Relaxed surfaces of Hf3Au4 (I4/mmm)

Miller indices refer to the conventional cell with roughly a = 3.5 Å, c = 21.4 Å. A slab's termination, or an adsorbate's site, needn't be the most stable one. Unless it was free, the lattice is the bulk crystal's, which may come from another functional.

A (110) slab (20 Au and 15 Hf atoms), relaxed in r2SCAN:
35
Lattice="4.9669 0 0 -2.4834 10.7099 0 0 0 24.9338" pbc="T T F"
Au 0 3.08 7.401
Au 2.483 7.63 7.401
Hf 0 0 7.464
Au 2.483 1.449 7.471
Au 0 9.261 7.471
Hf 2.483 4.326 7.68
Hf 0 6.384 7.68
Hf 2.483 0 9.893
Au 0 1.433 9.939
Au 2.483 9.277 9.939
Au 2.483 2.959 10.041
Hf 0 4.41 9.994
Hf 2.483 6.3 9.994
Au 0 7.751 10.041
Hf 0 0 12.467
Au 2.483 1.426 12.467
Au 0 2.963 12.467
Hf 2.483 4.43 12.467
Hf 0 6.28 12.467
Au 2.483 7.747 12.467
Au 0 9.284 12.467
Au 2.483 2.959 14.893
Hf 0 4.41 14.94
Hf 2.483 6.3 14.94
Au 0 7.751 14.893
Hf 2.483 0 15.04
Au 0 1.433 14.994
Au 2.483 9.277 14.994
Hf 2.483 4.326 17.254
Hf 0 6.384 17.254
Hf 0 0 17.47
Au 2.483 1.449 17.463
Au 0 3.08 17.532
Au 2.483 7.63 17.532
Au 0 9.261 17.463

A (001) slab (4 Au and 3 Hf atoms), relaxed in r2SCAN with the first 3 atoms held:
7
Lattice="3.5121 0 0 0 3.5121 0 0 0 24.1753" pbc="T T F"
Au 0 0 10.403
Au 1.756 1.756 11.937
Hf 0 0 13.377
Au 0 0 7.495
Hf 1.756 1.756 8.881
Hf 1.756 1.756 15.249
Au 0 0 16.622

A (102) slab (28 Au and 21 Hf atoms), relaxed in r2SCAN:
49
Lattice="3.5121 0 0 0 22.542 0 0 0 26.4882" pbc="T T F"
Au 0 3.189 7.673
Au 1.756 20.436 8.052
Hf 0 15.364 8.166
Hf 1.756 10.668 8.405
Au 1.756 0.843 8.605
Au 0 18.172 8.564
Hf 0 5.892 8.696
Au 1.756 13.43 8.928
Au 0 8.7 9.156
Hf 1.756 3.618 9.733
Hf 0 21.575 9.817
Hf 1.756 16.734 10.197
Au 0 11.507 10.365
Au 1.756 6.821 10.637
Au 0 1.74 10.947
Au 1.756 19.571 11.102
Hf 0 14.358 11.222
Hf 1.756 9.574 11.554
Hf 0 4.873 11.949
Au 1.756 22.266 12.046
Au 0 17.559 12.274
Au 1.756 12.447 12.453
Au 0 7.697 12.809
Hf 1.756 2.554 13.035
Hf 0 20.353 13.244
Hf 1.756 15.61 13.453
Au 0 10.467 13.679
Au 1.756 5.718 14.036
Au 0 0.605 14.214
Au 1.756 18.44 14.442
Hf 0 13.291 14.539
Hf 1.756 8.59 14.934
Hf 0 3.806 15.266
Au 1.756 21.136 15.386
Au 0 16.425 15.542
Au 1.756 11.344 15.851
Au 0 6.658 16.124
Hf 1.756 1.431 16.291
Hf 0 19.131 16.671
Hf 1.756 14.547 16.755
Au 0 9.465 17.332
Au 1.756 4.735 17.561
Hf 0 12.273 17.792
Au 1.756 17.321 17.883
Au 0 22.534 17.924
Hf 1.756 7.496 18.083
Hf 0 2.8 18.322
Au 1.756 20.27 18.436
Au 0 14.975 18.816

A (114) slab (20 Au and 15 Hf atoms), relaxed in r2SCAN:
35
Lattice="4.9669 0 0 2.4834 11.8055 0 0 0 26.0052" pbc="T T F"
Au 4.967 3.017 7.679
Au 2.483 9.456 8.096
Hf 2.483 4.012 8.293
Hf 4.967 10.839 8.571
Au 4.967 0.4 8.805
Au 2.483 6.849 8.852
Hf 4.967 5.718 9.142
Au 2.483 1.661 9.619
Au 4.967 8.411 9.925
Hf 4.967 2.921 10.419
Hf 2.483 9.705 10.729
Hf 2.483 4.674 11.197
Au 4.967 11.011 11.312
Au 4.967 6.028 11.809
Au 4.967 0.569 11.98
Au 2.483 7.391 12.314
Hf 2.483 1.909 12.585
Hf 4.967 8.671 13.003
Hf 4.967 3.628 13.42
Au 2.483 9.951 13.692
Au 2.483 4.967 14.025
Au 4.967 11.314 14.196
Au 4.967 6.331 14.694
Hf 4.967 0.863 14.808
Hf 2.483 7.637 15.276
Hf 2.483 2.615 15.587
Au 4.967 8.931 16.081
Au 4.967 3.875 16.386
Hf 4.967 11.624 16.863
Au 2.483 5.137 17.201
Au 2.483 10.493 17.153
Hf 4.967 6.503 17.434
Hf 4.967 1.524 17.712
Au 2.483 7.886 17.91
Au 2.483 2.52 18.326

A (105) slab (16 Au and 12 Hf atoms), relaxed in r2SCAN with the first 11 atoms held:
28
Lattice="3.5121 0 0 -1.7561 13.849 0 0 0 25.4189" pbc="T T F"
Au 0 11.631 10.601
Hf 1.756 9.396 11.039
Au 0 7.16 11.477
Au 1.756 4.86 11.862
Hf 0 2.633 12.307
Hf 1.756 0.082 12.487
Au 1.756 11.705 12.932
Au 0 9.405 13.317
Hf 1.756 7.169 13.755
Au 0 4.933 14.193
Au 1.756 2.633 14.578
Au 0 2.71 7.755
Au 0 13.794 7.795
Hf 1.756 11.745 8.419
Au 0 9.415 8.733
Au 1.756 7.105 9.114
Hf 0 4.928 9.587
Hf 1.756 2.316 9.812
Au 0 0.1 10.252
Hf 0 0.417 15.06
Hf 0 11.707 15.14
Au 1.756 9.415 15.593
Au 0 7.091 16.239
Hf 1.756 4.863 16.442
Au 0 2.825 17.071
Au 1.756 0.485 17.286
Hf 1.756 12.091 17.591
Hf 0 9.581 17.693

A (1 0 11) slab (28 Au and 21 Hf atoms), relaxed in r2SCAN:
49
Lattice="3.5121 0 0 -1.7561 22.0869 0 0 0 26.8073" pbc="T T F"
Au 0 1.337 7.574
Au 0 13.834 7.808
Hf 1.756 3.497 8.133
Hf 1.756 16.023 8.472
Au 0 18.151 8.583
Hf 0 5.984 8.82
Au 1.756 8.239 8.993
Au 1.756 20.441 9.139
Au 0 10.608 9.329
Hf 1.756 0.57 9.672
Hf 1.756 12.861 9.82
Au 0 15.097 10.475
Hf 0 2.991 10.586
Au 1.756 5.212 10.925
Au 1.756 17.412 10.978
Hf 0 19.667 11.238
Au 0 7.502 11.254
Hf 1.756 9.819 11.449
Au 0 12.044 11.948
Hf 1.756 22.07 12.143
Au 1.756 14.299 12.608
Au 1.756 2.184 12.677
Hf 0 16.537 13.064
Au 0 4.444 13.156
Hf 1.756 6.729 13.404
Au 0 9.014 13.651
Hf 1.756 19.008 13.743
Au 1.756 11.274 14.131
Au 0 21.246 14.2
Hf 0 13.474 14.665
Au 0 1.414 14.859
Hf 1.756 3.639 15.359
Au 0 5.956 15.553
Hf 1.756 15.878 15.569
Au 0 18.132 15.83
Au 1.756 8.246 15.882
Hf 0 10.467 16.221
Au 1.756 20.448 16.332
Hf 1.756 0.597 16.987
Hf 1.756 12.887 17.135
Au 0 2.85 17.478
Au 0 15.104 17.669
Au 1.756 5.219 17.815
Hf 0 7.474 17.987
Au 1.756 17.393 18.225
Hf 0 19.522 18.336
Hf 1.756 9.961 18.674
Au 1.756 21.711 18.999
Au 0 12.121 19.234

A (107) slab (20 Au and 15 Hf atoms), relaxed in r2SCAN:
35
Lattice="3.5121 0 0 -1.7561 16.3035 0 0 0 24.4764" pbc="T T F"
Au 0 5.232 7.408
Au 0 0.781 7.563
Au 1.756 7.592 7.572
Hf 0 9.866 7.645
Au 0 14.69 7.606
Hf 1.756 3.141 7.732
Hf 1.756 12.461 7.873
Hf 1.756 0.397 9.768
Hf 0 7.3 9.766
Au 0 2.672 9.892
Au 1.756 5.041 9.901
Au 1.756 14.399 9.992
Hf 1.756 9.836 10.131
Au 0 12.085 10.082
Au 0 0.061 12.066
Hf 0 4.644 12.135
Au 1.756 2.366 12.153
Hf 0 14.071 12.238
Hf 1.756 7.194 12.341
Au 0 9.472 12.324
Au 1.756 11.777 12.41
Hf 0 2.002 14.345
Au 0 16.056 14.394
Au 1.756 13.742 14.484
Au 0 6.797 14.576
Au 1.756 9.166 14.584
Hf 1.756 4.538 14.71
Hf 0 11.441 14.709
Hf 1.756 15.68 16.604
Hf 0 8.697 16.745
Hf 1.756 1.972 16.832
Au 0 4.246 16.904
Au 1.756 11.057 16.913
Au 0 13.451 16.87
Au 1.756 6.606 17.068

A (2 1 11) slab (36 Au and 27 Hf atoms), relaxed in r2SCAN:
63
Lattice="7.8533 0 0 2.356 13.7596 0 0 0 25.9212" pbc="T T F"
Au 2.355 11.207 7.743
Au 3.79 3.704 7.9
Hf 7.721 9.911 8.048
Au 7.171 0.383 8.209
Hf 1.567 1.916 8.292
Au 3.095 6.348 8.601
Hf 5.402 7.941 8.616
Au 7.148 12.496 8.719
Au 8.591 4.543 8.904
Hf 4.85 10.827 9.095
Hf 6.308 2.827 9.186
Au 8.037 7.295 9.191
Au 3.965 1.309 9.51
Hf 2.472 8.901 9.627
Au 3.98 13.371 9.913
Au 5.627 5.499 9.995
Hf 9.421 11.799 10.266
Hf 3.132 3.99 10.457
Au 0.77 2.347 10.864
Hf 7.12 9.776 10.924
Au 6.267 0.624 11.155
Au 4.751 8.183 11.227
Au 2.266 6.565 11.422
Hf 6.295 12.764 11.451
Hf 7.804 4.973 11.66
Au 5.483 3.322 11.917
Hf 3.943 10.839 12.044
Au 3.154 1.623 12.341
Au 1.633 9.187 12.325
Hf 0.78 0.009 12.669
Au 7.139 7.494 12.687
Hf 4.712 5.917 12.961
Au 2.285 4.34 13.234
Hf 8.644 11.824 13.253
Au 7.791 2.646 13.596
Au 6.27 10.211 13.58
Hf 5.481 0.994 13.877
Au 3.941 8.511 14.004
Hf 1.62 6.861 14.261
Au 7.158 5.269 14.499
Hf 5.485 12.829 14.47
Au 4.673 3.651 14.695
Au 3.157 11.209 14.767
Hf 2.304 2.058 14.997
Au 8.654 9.487 15.057
Hf 6.292 7.844 15.464
Hf 7.857 0.034 15.655
Au 3.797 6.334 15.927
Au 7.8 12.222 16.009
Hf 6.951 2.932 16.294
Au 5.459 10.524 16.411
Au 1.387 4.539 16.73
Hf 3.116 9.007 16.735
Hf 4.574 1.006 16.827
Au 8.686 7.291 17.017
Au 4.632 13.097 17.202
Hf 4.022 3.892 17.305
Au 6.329 5.485 17.32
Hf 7.857 9.917 17.629
Au 2.253 11.45 17.712
Hf 1.703 1.922 17.873
Au 5.634 8.13 18.021
Au 7.069 0.626 18.179

A (217) slab (32 Au and 24 Hf atoms), relaxed in r2SCAN:
56
Lattice="7.8533 0 0 0.7853 12.0383 0 0 0 24.9315" pbc="T T F"
Au 5.493 2.069 7.508
Au 3.234 0.021 7.672
Au 2.272 5.301 7.738
Au 4.67 7.005 7.656
Hf 1.485 10.699 7.691
Hf 7.826 3.527 7.756
Hf 6.996 8.574 7.916
Au 1.841 7.99 8.001
Au 2.429 2.619 8.789
Hf 4.707 4.298 8.847
Au 7.89 0.982 8.859
Au 7.125 5.939 8.874
Hf 6.401 11.365 8.943
Hf 4.035 9.351 9.078
Hf 2.337 0.019 10.288
Hf 1.563 4.981 10.323
Au 4.696 1.641 10.364
Au 7.029 3.399 10.387
Au 3.845 6.694 10.432
Au 6.326 8.336 10.512
Hf 0.833 9.97 10.493
Au 3.938 4.094 11.641
Hf 7.075 0.72 11.69
Au 1.579 2.375 11.723
Hf 6.279 5.757 11.765
Au 0.859 7.341 11.76
Au 3.185 9.105 11.778
Hf 5.508 10.763 11.842
Hf 3.916 1.43 13.09
Au 6.239 3.088 13.153
Au 0.712 4.852 13.171
Hf 3.145 6.436 13.166
Au 7.845 9.818 13.209
Hf 2.349 11.473 13.241
Au 5.486 8.1 13.291
Hf 0.738 2.223 14.438
Au 3.098 3.857 14.419
Au 5.579 5.499 14.499
Au 2.395 8.794 14.545
Hf 6.302 0.136 14.643
Hf 7.861 7.212 14.608
Au 4.728 10.552 14.568
Hf 5.389 2.842 15.853
Hf 3.023 0.829 15.988
Au 2.299 6.254 16.057
Hf 4.717 7.895 16.084
Au 6.995 9.574 16.142
Au 1.534 11.211 16.072
Au 7.583 4.203 16.93
Hf 2.428 3.619 17.015
Hf 7.939 1.494 17.241
Au 7.152 6.892 17.194
Hf 1.598 8.667 17.176
Au 5.405 0.134 17.26
Au 4.754 5.188 17.276
Au 3.931 10.124 17.424

A (305) slab (40 Au and 30 Hf atoms), relaxed in r2SCAN:
70
Lattice="3.5121 0 0 -1.7561 33.3077 0 0 0 26.2183" pbc="T T F"
Au 0 2.335 7.797
Hf 0 14.553 7.777
Au 1.756 22.392 7.83
Hf 1.756 9.855 8.207
Au 0 17.466 8.353
Au 0 30.399 8.425
Au 1.756 12.645 8.62
Hf 0 5.085 8.694
Hf 1.756 25.395 8.82
Au 1.756 0.017 8.87
Au 0 7.917 9.027
Hf 0 20.745 9.075
Au 1.756 28.219 9.218
Hf 1.756 2.855 9.834
Hf 1.756 15.931 9.777
Au 0 23.548 9.896
Au 0 10.771 10.128
Hf 1.756 31.56 10.162
Au 1.756 18.854 10.303
Au 1.756 6.107 10.588
Hf 0 26.761 10.843
Hf 0 13.626 10.89
Au 0 1.023 11.131
Au 1.756 21.592 11.223
Hf 1.756 8.896 11.399
Au 0 29.632 11.588
Au 0 16.905 11.798
Hf 0 4.22 11.984
Hf 1.756 24.458 12.025
Au 1.756 11.785 12.192
Au 0 32.367 12.342
Hf 0 19.735 12.534
Au 0 7.082 12.721
Au 1.756 27.68 12.881
Hf 1.756 15.01 13.045
Hf 1.756 1.949 13.173
Au 0 22.586 13.337
Au 0 9.877 13.497
Hf 1.756 30.532 13.685
Au 1.756 17.899 13.876
Au 1.756 5.174 14.026
Hf 0 12.739 14.234
Hf 0 25.808 14.193
Au 0 0.054 14.42
Au 1.756 20.634 14.63
Hf 1.756 8.063 14.819
Au 0 28.675 14.995
Au 0 15.936 15.087
Hf 0 3.333 15.328
Hf 1.756 23.505 15.376
Au 1.756 10.852 15.63
Au 0 31.412 15.915
Au 0 6.188 16.09
Hf 0 18.706 16.056
Au 1.756 26.719 16.322
Hf 1.756 1.027 16.441
Hf 1.756 14.104 16.385
Au 0 22.047 17.001
Hf 1.756 29.521 17.143
Au 0 9.042 17.191
Au 1.756 16.942 17.349
Hf 0 24.871 17.398
Hf 0 11.874 17.524
Au 1.756 4.314 17.599
Au 1.756 19.867 17.794
Au 1.756 32.8 17.866
Hf 1.756 7.104 18.011
Hf 0 2.405 18.441
Au 0 14.624 18.422
Au 0 27.875 18.388

A (106) slab (36 Au and 27 Hf atoms), relaxed in r2SCAN with the first 24 atoms held:
63
Lattice="3.5121 0 0 0 30.0477 0 0 0 26.0759" pbc="T T F"
Au 1.756 26.933 11.065
Hf 1.756 22.119 11.255
Hf 0 24.675 11.307
Au 0 19.861 11.498
Au 1.756 17.535 11.673
Hf 0 15.269 11.907
Au 1.756 13.003 12.141
Au 0 10.678 12.317
Hf 0 5.863 12.507
Hf 1.756 8.42 12.559
Au 1.756 3.605 12.749
Au 0 1.28 12.925
Hf 1.756 29.061 13.159
Au 0 26.795 13.393
Au 1.756 24.47 13.569
Hf 1.756 19.656 13.759
Hf 0 22.212 13.811
Au 0 17.398 14.001
Au 1.756 15.072 14.177
Hf 0 12.806 14.411
Au 1.756 10.54 14.645
Au 0 8.215 14.82
Hf 0 3.4 15.011
Hf 1.756 5.957 15.063
Hf 0 10.712 7.641
Au 0 6.075 7.771
Au 1.756 8.445 7.753
Hf 1.756 13.222 7.766
Au 0 1.664 8.315
Hf 1.756 4.019 8.271
Au 1.756 29.346 8.5
Hf 1.756 24.507 8.849
Hf 0 27.14 8.87
Au 1.756 19.9 9.009
Au 0 22.246 9.026
Au 1.756 15.572 9.442
Hf 0 17.811 9.44
Au 0 13.201 9.873
Hf 0 8.328 9.964
Hf 1.756 10.88 10.12
Au 1.756 6.09 10.259
Au 0 3.724 10.467
Hf 1.756 1.458 10.558
Au 0 29.241 10.897
Au 1.756 1.151 15.221
Au 0 28.886 15.416
Hf 1.756 26.62 15.758
Au 0 24.357 15.852
Au 1.756 22.006 16.03
Hf 1.756 17.132 16.256
Hf 0 19.756 16.275
Au 0 14.927 16.534
Au 1.756 12.61 16.694
Hf 0 10.267 16.822
Au 0 5.838 17.284
Au 1.756 8.202 17.301
Hf 0 0.938 17.431
Hf 1.756 3.568 17.467
Au 1.756 28.775 17.808
Hf 1.756 24.035 18.045
Au 0 26.39 18.006
Au 1.756 19.17 18.283
Au 0 21.941 18.476
